Relaxed surfaces of LaNi2 (P63/mmc)

Miller indices refer to the conventional cell with roughly a = 5.2 Å, c = 8.4 Å. A slab's termination, or an adsorbate's site, needn't be the most stable one. Unless it was free, the lattice is the bulk crystal's, which may come from another functional.

A (10-10) slab (12 La and 24 Ni atoms), relaxed in r2SCAN:
36
Lattice="5.1645 0 0 0 8.5196 0 0 0 27.567" pbc="T T F"
La 0 4.534 7.646
La 0 8.245 7.646
Ni 2.582 6.39 8.003
Ni 1.357 2.13 8.806
Ni 3.808 2.13 8.806
Ni 2.582 4.315 9.227
Ni 2.582 8.464 9.227
Ni 1.27 6.39 9.962
Ni 3.895 6.39 9.962
La 0 0.519 10.816
La 0 3.741 10.816
Ni 2.582 2.13 10.895
La 2.582 4.803 12.281
Ni 0 6.39 12.313
La 2.582 7.977 12.281
Ni 1.244 2.13 13.116
Ni 3.92 2.13 13.116
Ni 0 0 13.783
Ni 0 4.26 13.783
Ni 1.244 6.39 14.451
Ni 3.92 6.39 14.451
La 2.582 0.543 15.286
Ni 0 2.13 15.254
La 2.582 3.717 15.286
Ni 2.582 6.39 16.672
La 0 4.779 16.751
La 0 8.001 16.751
Ni 1.27 2.13 17.605
Ni 3.895 2.13 17.605
Ni 2.582 0.055 18.339
Ni 2.582 4.205 18.339
Ni 1.357 6.39 18.761
Ni 3.808 6.39 18.761
Ni 2.582 2.13 19.564
La 0 0.274 19.921
La 0 3.986 19.921

A (10-12) slab (16 La and 32 Ni atoms), relaxed in r2SCAN:
48
Lattice="5.1645 0 0 0 12.3532 0 0 0 27.7173" pbc="T T F"
La 0 3.363 7.93
La 2.582 10.391 8.355
Ni 1.275 0.668 8.668
Ni 3.889 0.668 8.668
Ni 0 6.167 8.976
La 2.582 6.808 9.166
Ni 0 8.734 9.234
Ni 2.582 2.616 9.332
Ni 0 11.198 9.73
Ni 1.331 4.498 10.29
Ni 3.834 4.498 10.29
La 0 1.898 10.907
La 2.582 12.287 11.046
Ni 1.333 9.669 11.107
Ni 3.831 9.669 11.107
La 0 7.145 11.502
Ni 2.582 3.016 11.851
Ni 2.582 5.606 12.228
Ni 0 11.59 12.306
Ni 2.582 8.122 12.767
La 0 4.296 13.013
Ni 1.23 1.299 13.464
Ni 3.934 1.299 13.464
La 0 9.26 13.851
La 2.582 11.004 13.866
Ni 1.352 6.612 14.254
Ni 3.813 6.612 14.254
La 2.582 3.615 14.704
Ni 0 12.142 14.95
Ni 2.582 8.674 15.411
Ni 0 2.306 15.489
Ni 0 4.895 15.866
La 2.582 0.766 16.215
Ni 1.249 10.595 16.61
Ni 3.915 10.595 16.61
La 0 7.978 16.671
La 2.582 6.013 16.81
Ni 1.251 3.413 17.428
Ni 3.913 3.413 17.428
Ni 2.582 9.067 17.987
Ni 0 5.295 18.385
Ni 2.582 11.53 18.483
La 0 1.103 18.551
Ni 2.582 1.744 18.742
Ni 1.307 7.243 19.049
Ni 3.858 7.243 19.049
La 0 9.873 19.362
La 2.582 4.548 19.787

A (10-11) slab (24 La and 48 Ni atoms), relaxed in r2SCAN with the first 26 atoms held:
72
Lattice="5.1645 0 0 0 19.2446 0 0 0 27.5202" pbc="T T F"
Ni 2.582 1.693 11.78
Ni 0 11.315 11.78
Ni 0 8.764 12.056
Ni 2.582 18.387 12.056
La 0 5.688 12.194
La 2.582 15.311 12.194
La 0 0.531 12.854
La 2.582 10.153 12.854
Ni 1.344 3.246 13.403
Ni 3.821 3.246 13.403
Ni 1.239 12.868 13.403
Ni 3.926 12.868 13.403
Ni 2.582 5.464 13.76
Ni 0 15.087 13.76
Ni 1.344 7.683 14.117
Ni 3.821 7.683 14.117
Ni 1.239 17.305 14.117
Ni 3.926 17.305 14.117
La 2.582 0.776 14.666
La 0 10.398 14.666
La 0 5.24 15.326
La 2.582 14.863 15.326
Ni 0 2.164 15.464
Ni 2.582 11.787 15.464
Ni 2.582 9.236 15.74
Ni 0 18.858 15.74
La 2.582 6.17 7.627
La 0 9.583 7.892
Ni 0 3.627 8.126
La 0 17.583 8.209
La 2.582 2.173 8.366
Ni 0 1.219 8.486
Ni 2.582 8.719 8.64
Ni 1.279 5.117 9.533
Ni 3.886 5.117 9.533
Ni 0 7.396 9.583
Ni 1.265 15.155 9.751
Ni 3.9 15.155 9.751
Ni 2.582 17.22 9.758
Ni 1.368 0.074 10.147
Ni 3.797 0.074 10.147
La 2.582 12.465 10.204
Ni 1.226 9.835 10.273
Ni 3.939 9.835 10.273
La 0 2.807 10.736
La 2.582 7.351 11.089
La 0 17.006 11.422
Ni 2.582 4.185 11.499
Ni 0 13.808 11.477
Ni 2.582 6.744 16.021
Ni 0 16.365 16.043
La 0 13.167 16.098
La 2.582 3.578 16.431
La 0 8.122 16.784
Ni 1.226 1.094 17.247
Ni 3.939 1.094 17.247
La 2.582 17.708 17.316
Ni 1.368 10.855 17.373
Ni 3.797 10.855 17.373
Ni 2.582 12.953 17.762
Ni 1.265 15.019 17.769
Ni 3.9 15.019 17.769
Ni 0 3.533 17.937
Ni 1.279 5.812 17.987
Ni 3.886 5.812 17.987
Ni 2.582 2.21 18.88
Ni 0 9.709 19.034
La 2.582 8.756 19.154
La 0 12.59 19.311
Ni 0 7.301 19.394
La 0 1.345 19.628
La 2.582 4.759 19.893

A (0001) slab (16 La and 32 Ni atoms), relaxed in r2SCAN with the first 26 atoms held:
48
Lattice="5.1645 0 0 0 8.9452 0 0 0 32.6793" pbc="T T F"
La 2.582 1.491 12.08
La 0 5.963 12.08
Ni 0 0 12.609
Ni 2.582 4.473 12.609
La 0 2.982 13.139
La 2.582 7.454 13.139
Ni 1.239 0.715 14.739
Ni 3.926 0.715 14.739
Ni 2.582 3.042 14.739
Ni 1.344 5.188 14.739
Ni 3.821 5.188 14.739
Ni 0 7.515 14.739
La 0 2.982 16.34
La 2.582 7.454 16.34
Ni 0 0 16.869
Ni 2.582 4.473 16.869
La 2.582 1.491 17.399
La 0 5.963 17.399
Ni 0 1.43 18.999
Ni 1.344 3.758 18.999
Ni 3.821 3.758 18.999
Ni 2.582 5.903 18.999
Ni 1.239 8.23 18.999
Ni 3.926 8.23 18.999
La 2.582 1.491 20.599
La 0 5.963 20.599
La 2.582 7.468 8.06
La 0 5.047 8.541
Ni 0 8.726 8.638
La 2.582 1.805 8.657
Ni 2.582 4.629 8.661
Ni 0 1.456 10.441
Ni 1.271 8.222 10.548
Ni 3.894 8.222 10.548
Ni 1.33 3.688 10.564
Ni 3.835 3.688 10.564
Ni 2.582 5.949 10.606
Ni 0 0.004 21.087
Ni 2.582 4.482 21.121
La 0 2.982 21.538
Ni 0 7.467 22.999
Ni 1.23 0.903 23.105
Ni 3.935 0.903 23.105
Ni 1.249 5.075 23.131
Ni 3.915 5.075 23.131
Ni 2.582 2.991 23.249
La 2.582 7.479 23.501
La 0 3.031 24.754
